Relaxed surfaces of LaSr3Ba4O8 (I4/mmm)

Miller indices refer to the conventional cell with roughly a = 7.5 Å, c = 10.7 Å. A slab's termination, or an adsorbate's site, needn't be the most stable one. Unless it was free, the lattice is the bulk crystal's, which may come from another functional.

A (110) slab with Ba4La2O8 beyond the crystal's formula (Ba20La6O40Sr12), relaxed in r2SCAN+rVV10:
78
Lattice="7.5537 0 0 0.0477 15.1074 0 0 0 26.4657" pbc="T T F"
Ba 3.801 0.068 7.681
Ba 0.012 3.777 7.723
Ba 3.776 7.486 7.681
Ba 0.036 11.331 7.674
O 1.545 1.488 7.899
O 6.032 6.066 7.899
La 7.565 7.659 8.031
O 1.954 9.483 7.968
Sr 3.813 11.331 7.969
O 5.671 13.178 7.968
La 0.06 15.002 8.031
O 5.989 1.511 8.178
O 1.588 6.042 8.178
O 5.689 9.463 8.172
O 1.936 13.198 8.172
Ba 1.974 1.954 10.415
O 0.012 3.777 10.415
Ba 5.604 5.6 10.415
O 3.804 0.047 10.48
Sr 5.69 1.89 10.526
Sr 1.888 5.664 10.526
O 3.774 7.507 10.48
Ba 1.914 9.439 10.545
O 0.036 11.331 10.5
Ba 5.711 13.222 10.545
O 7.509 7.577 10.584
Sr 5.662 9.439 10.58
Sr 1.963 13.222 10.58
O 0.117 15.084 10.584
O 3.813 11.331 10.742
O 3.789 3.777 10.939
Ba 3.802 0.03 13.233
Sr 0.095 0.088 13.233
O 1.92 1.913 13.233
O 5.698 1.89 13.233
Ba 0.012 3.777 13.233
La 3.789 3.777 13.233
O 5.657 5.641 13.233
O 1.88 5.664 13.233
Ba 3.775 7.524 13.233
Sr 7.483 7.465 13.233
O 5.614 9.501 13.233
O 2.077 9.603 13.233
Ba 0.036 11.331 13.233
La 3.813 11.331 13.233
O 5.548 13.058 13.233
O 2.011 13.16 13.233
O 3.789 3.777 15.527
O 3.813 11.331 15.724
Sr 5.69 1.89 15.94
Sr 1.888 5.664 15.94
O 7.509 7.577 15.882
Ba 1.914 9.439 15.92
Sr 5.662 9.439 15.886
Sr 1.963 13.222 15.886
Ba 5.711 13.222 15.92
O 0.117 15.084 15.882
O 3.804 0.047 15.986
O 3.774 7.507 15.986
O 0.036 11.331 15.966
Ba 1.974 1.954 16.051
O 0.012 3.777 16.051
Ba 5.604 5.6 16.051
O 5.989 1.511 18.288
O 1.588 6.042 18.288
O 5.689 9.463 18.294
O 1.936 13.198 18.294
La 7.565 7.659 18.435
La 0.06 15.002 18.435
O 1.954 9.483 18.498
Sr 3.813 11.331 18.497
O 5.671 13.178 18.498
O 1.545 1.488 18.567
O 6.032 6.066 18.567
Ba 0.012 3.777 18.743
Ba 3.801 0.068 18.785
Ba 3.776 7.486 18.785
Ba 0.036 11.331 18.792

A (110) slab with Ba6LaSrO4 beyond the crystal's formula (Ba26La6O44Sr16), relaxed in r2SCAN+rVV10:
92
Lattice="7.5537 0 0 0.0477 15.1074 0 0 0 31.9499" pbc="T T F"
Ba 4.541 9.941 6.512
Sr 1.862 12.799 7.376
Ba 1.564 1.53 7.709
Ba 5.728 13.653 7.749
O 3.901 11.692 8.038
O 0.524 14.554 8.388
Sr 7.564 8.665 9.397
O 1.7 1.92 10.295
Ba 3.715 7.302 10.343
La 3.854 11.172 10.312
Ba 7.538 4.092 10.383
O 5.651 13.388 10.4
O 2.011 9.644 10.481
Sr 7.325 0.265 10.614
Ba 0.104 11.741 10.628
Ba 3.647 15.052 10.615
O 5.265 5.266 10.697
La 3.804 3.614 10.765
O 5.767 9.719 10.772
O 5.578 1.917 10.997
O 2.209 5.267 10.957
O 2.362 12.873 10.983
Ba 1.902 9.425 13.127
Ba 5.724 5.754 13.207
O 3.799 7.584 13.161
Sr 5.697 9.437 13.215
O 0.046 11.406 13.248
Ba 5.624 13.208 13.246
O 3.715 0.019 13.277
Ba 1.805 1.927 13.254
O 3.808 3.712 13.317
O 0.016 3.83 13.255
Sr 1.899 5.705 13.293
Sr 5.664 1.944 13.389
Sr 1.985 13.155 13.392
O 7.597 15.079 13.459
O 0.048 7.586 13.649
O 3.872 11.254 13.559
O 1.879 5.714 15.938
Ba 7.58 11.289 15.943
La 0 0 15.975
Ba 3.777 0 15.975
O 1.754 1.753 15.951
O 5.765 1.806 15.978
Ba 0.021 3.819 16.007
Sr 3.797 3.896 15.952
O 5.722 5.715 15.96
La 0.024 7.554 15.975
Ba 3.801 7.554 15.975
O 1.88 9.392 15.99
O 5.723 9.393 16.012
Sr 3.804 11.211 15.998
O 1.837 13.301 15.972
O 5.847 13.354 15.998
O 7.554 7.521 18.301
O 3.729 3.854 18.391
O 0.004 0.028 18.491
Sr 5.616 1.952 18.558
O 3.793 11.395 18.633
Sr 1.937 13.163 18.561
Ba 1.977 1.899 18.704
O 7.556 3.701 18.702
Sr 1.905 5.67 18.735
Ba 1.877 9.354 18.743
Sr 5.702 9.403 18.657
O 7.585 11.277 18.695
Ba 5.797 13.18 18.696
O 3.886 15.089 18.673
Ba 5.699 5.682 18.823
O 3.803 7.523 18.789
O 5.239 2.235 20.967
O 5.392 9.84 20.993
O 2.024 13.19 20.953
O 1.834 5.389 21.178
La 3.797 11.493 21.185
Ba 3.955 0.055 21.335
Ba 7.497 3.367 21.322
O 2.336 9.842 21.253
Sr 0.277 14.842 21.335
O 1.951 1.719 21.549
O 5.59 5.463 21.469
La 3.748 3.935 21.638
Ba 3.887 7.805 21.606
Ba 0.064 11.016 21.567
O 5.902 13.188 21.655
Sr 0.037 6.443 22.553
O 7.077 0.553 23.562
O 3.701 3.416 23.911
Ba 1.873 1.454 24.201
Ba 6.037 13.578 24.241
Sr 5.739 2.308 24.574
Ba 3.061 5.167 25.437

A (110) slab with Ba2Sr2O4 beyond the crystal's formula (Ba10La2O20Sr8), relaxed in r2SCAN+rVV10:
40
Lattice="7.5537 0 0 -0.0239 7.5537 0 0 0 26.617" pbc="T T F"
Ba 5.655 1.893 7.702
Ba 1.875 5.661 7.702
O 3.777 0 8.034
O -0.012 3.777 8.034
Sr 1.846 1.852 8.051
Sr 5.684 5.702 8.051
O 0 0 8.278
O 3.765 3.777 8.33
Sr 0 0 10.649
Ba 3.777 0 10.608
O 5.549 1.998 10.559
Ba -0.012 3.777 10.608
La 3.765 3.777 10.611
O 1.981 5.555 10.559
O 1.937 1.944 10.651
O 5.592 5.61 10.651
O 3.777 0 13.309
Sr 1.882 1.888 13.309
Ba 5.659 1.888 13.309
O -0.012 3.777 13.309
O 3.765 3.777 13.264
Ba 1.871 5.665 13.309
Sr 5.647 5.665 13.309
O 0 0 13.353
La 0 0 16.006
Ba 3.777 0 16.009
O 1.827 1.833 15.966
Ba -0.012 3.777 16.009
Sr 3.765 3.777 15.968
O 5.702 5.72 15.966
O 5.77 1.778 16.058
O 1.76 5.775 16.058
O 0 0 18.287
O 3.765 3.777 18.339
O 3.777 0 18.583
Sr 1.919 1.925 18.566
O -0.012 3.777 18.583
Sr 5.611 5.629 18.566
Ba 5.664 1.884 18.915
Ba 1.866 5.67 18.915

A (110) slab with Ba4Sr4O6 beyond the crystal's formula (Ba20La4O38Sr16), relaxed in r2SCAN+rVV10:
78
Lattice="7.5537 0 0 0.0477 15.1074 0 0 0 26.617" pbc="T T F"
Ba 1.897 1.966 7.72
Ba 5.686 5.606 7.733
Ba 1.968 9.328 7.73
Ba 5.643 13.314 7.718
O 3.783 0.015 8.009
Sr 1.99 13.446 8.037
Sr 5.721 1.898 8.079
O 7.559 3.774 8.07
Sr 1.864 5.669 8.098
O 3.784 7.528 8.065
Sr 5.605 9.231 8.063
O 0.009 0.032 8.26
O 0.023 7.51 8.283
O 3.844 11.289 8.313
O 3.795 3.777 8.361
O 1.999 1.993 10.55
O 2.001 9.54 10.504
O 5.616 13.116 10.471
Sr 0.012 0.019 10.647
Ba 3.789 0.024 10.638
O 5.569 5.565 10.584
O 5.643 9.479 10.631
La 3.808 11.325 10.579
Ba 7.586 11.329 10.621
O 1.981 13.174 10.604
O 5.622 1.948 10.654
Ba 0.012 3.784 10.659
La 3.79 3.783 10.655
O 1.966 5.605 10.673
Ba 3.786 7.533 10.692
Sr 7.563 7.546 10.672
O 0.038 11.329 13.218
O 7.552 0.001 13.336
Ba 1.894 1.888 13.309
Sr 5.671 1.888 13.309
O 0.013 3.78 13.334
O 3.79 3.776 13.281
Sr 1.894 5.662 13.342
Ba 5.69 5.664 13.344
Ba 1.918 9.442 13.309
Sr 5.695 9.442 13.309
O 3.812 11.331 13.256
Sr 1.942 13.222 13.275
Ba 5.701 13.22 13.273
O 3.824 15.105 13.283
O 0.024 7.553 13.361
O 3.799 7.555 13.399
Sr 3.827 11.338 15.945
Ba 0.051 11.351 15.925
O 1.87 13.279 15.944
O 5.721 1.829 15.963
Sr 3.776 3.758 15.97
Ba 7.553 3.753 15.979
O 1.856 5.711 16.013
La 0.028 7.56 16.038
Ba 3.805 7.555 15.996
O 5.747 9.405 15.986
O 5.821 13.319 16.033
Ba 3.825 15.1 15.958
La 7.6 15.101 15.962
O 1.79 1.784 16.067
O 5.774 5.768 16.146
O 1.836 9.344 16.113
O 7.548 0 18.256
O 7.547 7.595 18.304
O 3.813 11.375 18.334
O 3.78 3.745 18.358
O 3.783 0.003 18.547
Sr 5.622 1.879 18.538
Sr 1.972 13.215 18.519
O 7.56 3.762 18.608
Sr 1.847 5.438 18.581
Sr 5.785 9.653 18.554
O 0.053 11.356 18.552
Ba 1.892 1.81 18.897
Ba 5.747 5.57 18.899
Ba 1.869 9.556 18.887
Ba 5.705 13.278 18.884

A (110) slab with Ba4 beyond the crystal's formula (Ba20La4O32Sr12), relaxed in r2SCAN+rVV10:
68
Lattice="10.6657 0 0 0 10.6995 0 0 0 26.4657" pbc="T T F"
Ba 10.372 2.245 7.145
Ba 5.627 3.104 7.145
Ba 5.627 7.595 7.145
Ba 10.372 8.454 7.145
O 7.999 2.675 7.861
O 7.999 8.025 7.861
Sr 7.79 0 8.091
Sr 8.208 5.35 8.091
O 10.158 0 8.293
O 5.841 5.35 8.293
Ba 2.666 2.675 10.287
Ba 2.666 8.025 10.287
La 0.127 0 10.532
Ba 7.999 2.675 10.54
La 5.206 5.35 10.532
Ba 7.999 8.025 10.54
Sr 5.198 0 10.649
O 7.757 0 10.608
O 0.06 2.454 10.564
O 5.272 2.896 10.564
Sr 0.135 5.35 10.649
O 8.242 5.35 10.608
O 5.272 7.804 10.564
O 0.06 8.246 10.564
O 2.514 0 10.801
O 2.819 5.35 10.801
Sr 2.666 0 13.233
O 5.358 0 13.246
Sr 7.999 0 13.233
O 10.64 0 13.22
Ba 0.054 2.675 13.233
O 2.666 2.675 13.233
Ba 5.279 2.675 13.233
O 7.999 2.675 13.233
Sr 2.666 5.35 13.233
O 5.358 5.35 13.22
Sr 7.999 5.35 13.233
O 10.64 5.35 13.246
Ba 0.054 8.025 13.233
O 2.666 8.025 13.233
Ba 5.279 8.025 13.233
O 7.999 8.025 13.233
O 2.819 0 15.664
O 2.514 5.35 15.664
Sr 0.135 0 15.817
Sr 5.198 5.35 15.817
La 5.206 0 15.934
O 8.242 0 15.858
O 5.272 2.454 15.902
Ba 7.999 2.675 15.925
O 0.06 2.896 15.902
La 0.127 5.35 15.934
O 7.757 5.35 15.858
O 0.06 7.804 15.902
Ba 7.999 8.025 15.925
O 5.272 8.246 15.902
Ba 2.666 2.675 16.179
Ba 2.666 8.025 16.179
O 5.841 0 18.172
O 10.158 5.35 18.172
Sr 8.208 0 18.375
Sr 7.79 5.35 18.375
O 7.999 2.675 18.605
O 7.999 8.025 18.605
Ba 5.627 2.245 19.321
Ba 10.372 3.104 19.321
Ba 10.372 7.595 19.321
Ba 5.627 8.454 19.321

A (110) slab with Ba6Sr4O8 beyond the crystal's formula (Ba22La4O40Sr16), relaxed in r2SCAN+rVV10:
82
Lattice="7.5537 0 0 0.0477 15.1074 0 0 0 31.7986" pbc="T T F"
Ba 3.83 0.032 7.663
O 3.881 0.104 10.05
Ba 5.681 5.711 10.29
Ba 1.939 9.431 10.309
Ba 1.788 1.982 10.37
Ba 5.799 13.129 10.401
Sr 5.636 2.06 10.597
O 7.533 3.818 10.636
O 3.802 7.566 10.645
Sr 1.89 13.069 10.624
Sr 1.952 5.667 10.667
Sr 5.664 9.467 10.689
O 0.075 11.312 10.708
O 3.788 3.816 10.892
O 0.038 7.564 10.927
O 3.838 11.302 10.919
O 0.154 15.02 10.978
O 1.827 1.813 13.114
O 5.809 13.343 13.139
Ba 3.819 15.101 13.096
La 0.002 -0.001 13.217
O 5.706 1.821 13.206
Ba 7.542 3.799 13.222
O 1.851 5.722 13.248
O 5.806 5.803 13.157
La 0.029 7.561 13.224
Ba 3.804 7.563 13.233
O 1.82 9.355 13.183
Sr 3.769 3.784 13.256
O 5.77 9.384 13.269
Ba 0.043 11.319 13.293
Sr 3.788 11.312 13.283
O 1.902 13.257 13.253
O 3.78 0.003 15.749
O 7.553 0.003 15.85
Ba 1.895 1.891 15.863
Sr 5.661 1.885 15.86
O 3.785 3.782 15.94
O 7.563 3.773 15.884
Sr 1.906 5.665 15.899
Ba 5.683 5.665 15.899
O 0.027 7.549 15.859
O 3.804 7.558 15.915
Ba 1.918 9.44 15.935
Sr 5.706 9.446 15.938
O 3.814 11.328 15.949
Sr 1.93 13.219 15.899
Ba 5.707 13.219 15.899
O 7.586 11.328 16.049
Sr 0.025 0.018 18.515
Ba 3.77 0.011 18.505
O 5.596 1.947 18.529
Sr 0.044 7.547 18.542
O 1.958 13.181 18.545
O 1.993 1.975 18.616
La 3.784 3.77 18.575
Ba 7.562 3.768 18.566
O 5.56 5.528 18.642
O 1.961 5.608 18.55
Ba 3.825 7.532 18.576
O 5.66 9.509 18.593
La 3.811 11.331 18.581
O 1.985 9.518 18.684
Ba 0.042 11.337 18.702
O 5.605 13.095 18.66
O 3.706 11.418 20.821
O 7.528 0.029 20.88
O 3.775 3.766 20.872
O 0.025 7.515 20.906
O 3.738 0.018 21.091
Sr 5.703 1.864 21.109
Sr 1.86 5.663 21.132
O 7.564 3.765 21.153
O 3.833 7.513 21.162
Sr 5.73 9.271 21.202
Sr 1.97 13.369 21.175
Ba 2.024 9.349 21.429
Ba 5.615 13.309 21.398
Ba 1.873 1.899 21.49
Ba 5.685 5.619 21.508
O 7.485 11.226 21.748
Ba 7.536 11.299 24.136

A (110) slab with Ba4La2O6 beyond the crystal's formula (Ba20La6O38Sr12), relaxed in r2SCAN+rVV10:
76
Lattice="10.6657 0 0 0 10.6995 0 0 0 26.4657" pbc="T T F"
La 4.731 5.35 7.132
Ba 7.943 2.94 7.554
Ba 7.943 7.759 7.554
Ba 2.73 2.457 7.707
Ba 2.73 8.243 7.707
O 5.389 3.397 7.848
Sr 0.204 5.35 7.845
O 5.389 7.302 7.848
O 0.077 2.436 7.923
O 0.077 8.264 7.923
La 0.001 0 8.072
O 2.658 5.35 8.098
O 2.211 0 8.19
O 8.539 5.35 8.179
O 2.679 2.616 10.416
Ba 5.349 2.696 10.365
Ba 5.349 8.003 10.365
O 2.679 8.083 10.416
O 10.577 0 10.497
O 7.966 2.664 10.468
Ba 10.622 2.74 10.502
Sr 2.766 5.35 10.54
Sr 7.884 5.35 10.499
O 7.966 8.035 10.468
Ba 10.622 7.96 10.502
Sr 2.728 0 10.588
Sr 7.876 0 10.602
O 0.164 5.35 10.797
O 5.311 0 10.923
O 5.308 5.35 10.852
Sr 0 0 13.233
La 5.333 0 13.233
O 8.016 0 13.2
O 5.333 2.53 13.233
Ba 2.71 2.701 13.211
O 0 2.758 13.233
La 0 5.35 13.233
Sr 5.333 5.35 13.233
O 8.162 5.35 13.179
O 0 7.942 13.233
Ba 2.71 7.998 13.211
O 5.333 8.169 13.233
O 2.65 0 13.266
Ba 7.955 2.701 13.255
O 2.504 5.35 13.287
Ba 7.955 7.998 13.255
O 5.355 0 15.543
O 5.357 5.35 15.613
O 10.502 5.35 15.669
Sr 2.789 0 15.864
Sr 7.937 0 15.878
Sr 7.9 5.35 15.926
O 0.089 0 15.969
O 7.987 2.616 16.049
Ba 0.044 2.74 15.963
O 2.7 2.664 15.998
Sr 2.782 5.35 15.966
Ba 0.044 7.96 15.963
O 2.7 8.035 15.998
O 7.987 8.083 16.049
Ba 5.317 2.696 16.101
Ba 5.317 8.003 16.101
O 8.455 0 18.275
O 2.127 5.35 18.287
La -0.001 0 18.393
O 8.008 5.35 18.368
O 10.589 2.436 18.543
O 10.589 8.264 18.543
O 5.277 3.397 18.617
Sr 10.462 5.35 18.62
O 5.277 7.302 18.617
Ba 7.936 2.457 18.759
Ba 7.936 8.243 18.759
Ba 2.722 2.94 18.912
Ba 2.722 7.759 18.912
La 5.935 5.35 19.334

A (110) slab with Ba4La2O6 beyond the crystal's formula (Ba20La6O38Sr12), relaxed in r2SCAN+rVV10:
76
Lattice="7.5537 0 0 0.0477 15.1074 0 0 0 26.4657" pbc="T T F"
Ba 0.214 3.954 7.603
Ba 3.73 15.069 7.572
Ba 3.831 7.459 7.673
Ba 7.584 11.293 7.69
O 1.422 1.439 7.884
O 6.133 6.123 7.876
O 2.002 9.519 7.983
Sr 3.855 11.245 7.993
O 5.638 13.203 7.973
La 0.075 14.886 8.018
La 0.062 7.716 8.071
O 1.642 6.087 8.207
O 5.681 9.488 8.2
O 1.804 13.291 8.158
O 3.805 0.034 10.443
Ba 1.974 1.953 10.371
O 0.054 3.792 10.412
Ba 5.63 5.564 10.377
O 3.817 7.508 10.494
O 0.059 11.328 10.48
O 0.066 15.102 10.476
Sr 5.671 1.92 10.576
Sr 1.916 5.665 10.559
O 7.519 7.578 10.61
Ba 1.936 9.419 10.577
Sr 5.669 9.415 10.614
Sr 1.952 13.208 10.596
Ba 5.693 13.217 10.562
O 3.8 11.331 10.724
O 3.782 3.787 10.954
Ba 3.776 0.04 13.228
Sr 0.091 0.103 13.236
O 1.902 1.901 13.226
O 5.698 1.877 13.165
Ba 0.012 3.777 13.233
La 3.789 3.777 13.233
O 5.675 5.653 13.24
Ba 3.802 7.514 13.238
Sr 7.487 7.451 13.23
O 2.084 9.609 13.235
Ba 0.036 11.331 13.233
La 3.813 11.331 13.233
O 5.541 13.052 13.231
O 1.999 13.163 13.208
O 1.879 5.677 13.3
O 5.627 9.498 13.258
O 3.796 3.767 15.512
O 3.825 11.33 15.742
Sr 5.662 1.889 15.907
Sr 1.907 5.634 15.89
Ba 1.933 9.444 15.904
Sr 5.673 9.453 15.87
Sr 1.957 13.246 15.851
Ba 5.689 13.242 15.889
O 0.106 15.084 15.856
O 3.761 0.046 15.971
O 3.772 7.52 16.023
O 7.559 7.559 15.989
O 7.567 11.333 15.986
Ba 1.947 1.99 16.089
O 7.524 3.762 16.054
Ba 5.603 5.6 16.095
O 5.936 1.467 18.259
O 5.822 9.37 18.308
O 1.944 13.173 18.266
La 7.55 7.775 18.448
La 7.564 14.945 18.395
O 1.988 9.458 18.493
Sr 3.77 11.416 18.473
O 5.624 13.142 18.483
O 1.445 1.431 18.589
O 6.156 6.114 18.582
Ba 3.746 0.095 18.792
Ba 0.042 11.368 18.776
Ba 7.364 3.6 18.863
Ba 3.895 7.592 18.893

A (110) slab with Ba2Sr2O2 beyond the crystal's formula (Ba10La2O18Sr8), relaxed in r2SCAN+rVV10:
38
Lattice="7.5537 0 0 -0.0239 7.5537 0 0 0 26.617" pbc="T T F"
Ba 5.691 1.937 7.779
Ba 1.839 5.617 7.779
O -0.012 3.777 8.028
Sr 1.719 1.959 8.101
Sr 5.811 5.594 8.101
O 0 0 8.277
O 3.765 3.777 8.339
O 5.566 1.976 10.505
O 1.964 5.578 10.505
O 1.928 1.939 10.636
La 3.765 3.777 10.637
O 5.601 5.615 10.636
Sr 0 0 10.675
Ba 3.777 0 10.664
Ba -0.012 3.777 10.719
O 3.777 0 13.243
Sr 1.882 1.888 13.309
Ba 5.659 1.888 13.309
O 3.765 3.777 13.257
Ba 1.871 5.665 13.309
Sr 5.647 5.665 13.309
O 0 0 13.36
O -0.012 3.777 13.374
Ba 3.777 0 15.898
Sr 3.765 3.777 15.942
La 0 0 15.98
O 1.837 1.838 15.981
Ba -0.012 3.777 15.953
O 5.693 5.716 15.981
O 5.753 1.801 16.112
O 1.777 5.753 16.112
O 0 0 18.278
O 3.765 3.777 18.34
Sr 2.046 1.818 18.516
Sr 5.483 5.736 18.516
O 3.777 0 18.589
Ba 5.627 1.84 18.838
Ba 1.903 5.714 18.838

A (110) slab with Ba6Sr4O6 beyond the crystal's formula (Ba22La4O38Sr16), relaxed in r2SCAN+rVV10:
80
Lattice="10.6657 0 0 0 10.6995 0 0 0 31.7986" pbc="T T F"
Ba 7.999 8.025 7.667
O 7.999 8.025 10.062
Ba 5.449 2.681 10.284
Ba 10.55 2.668 10.284
Ba 0.052 8.042 10.453
Ba 5.281 8.008 10.453
Sr 7.948 0.076 10.661
O 7.999 2.675 10.666
Sr 8.05 5.274 10.661
Sr 2.585 5.522 10.662
O 2.666 8.025 10.673
Sr 2.748 10.528 10.662
O 5.336 0.002 10.888
O 10.662 5.348 10.888
O 10.62 0.02 10.951
O 5.378 5.33 10.951
O 0.003 2.567 13.122
O 5.33 2.783 13.122
O 5.345 7.861 13.127
O 10.654 8.188 13.127
La 0 0.034 13.228
O 2.594 -0.001 13.227
Ba 2.666 2.675 13.23
La 5.333 5.316 13.228
O 2.739 5.35 13.227
O 7.932 5.356 13.23
Ba 7.999 8.025 13.175
O 8.067 10.693 13.23
Sr 5.335 0.055 13.268
Ba 7.999 2.675 13.291
Sr 10.664 5.294 13.268
Ba 2.666 8.025 13.32
O 2.666 2.675 15.819
O 7.999 8.025 15.789
O 0.002 0.001 15.858
Sr 2.666 0 15.899
O 5.331 -0.001 15.941
Sr 7.999 0 15.899
Ba 5.343 2.675 15.921
Ba 10.655 2.675 15.921
Sr 2.666 5.35 15.899
O 5.331 5.349 15.858
Sr 7.999 5.35 15.899
O 0.002 5.351 15.941
Ba 5.343 8.025 15.877
Ba 10.655 8.024 15.877
O 7.999 2.675 16.01
O 2.666 8.025 15.979
Ba 2.666 2.675 18.479
Sr 5.335 5.405 18.531
Ba 7.999 8.025 18.508
Sr 10.664 10.644 18.531
O 2.739 0.001 18.572
O 7.932 0.006 18.569
Ba 7.999 2.675 18.623
O 2.594 5.349 18.572
O 8.067 5.344 18.569
La 0 5.383 18.57
Ba 2.666 8.025 18.569
La 5.333 10.666 18.57
O 5.345 2.511 18.672
O 10.654 2.838 18.672
O 0.003 7.916 18.676
O 5.33 8.133 18.676
O 10.62 5.37 20.847
O 5.378 10.679 20.847
O 5.336 5.351 20.911
O 10.662 10.698 20.911
Sr 2.585 0.172 21.137
O 2.666 2.675 21.126
Sr 2.748 5.178 21.137
Sr 7.948 5.425 21.138
O 7.999 8.025 21.133
Sr 8.05 10.624 21.138
Ba 0.052 2.692 21.345
Ba 5.281 2.658 21.345
Ba 5.449 8.031 21.515
Ba 10.55 8.018 21.515
O 7.999 2.675 21.737
Ba 7.999 2.675 24.132
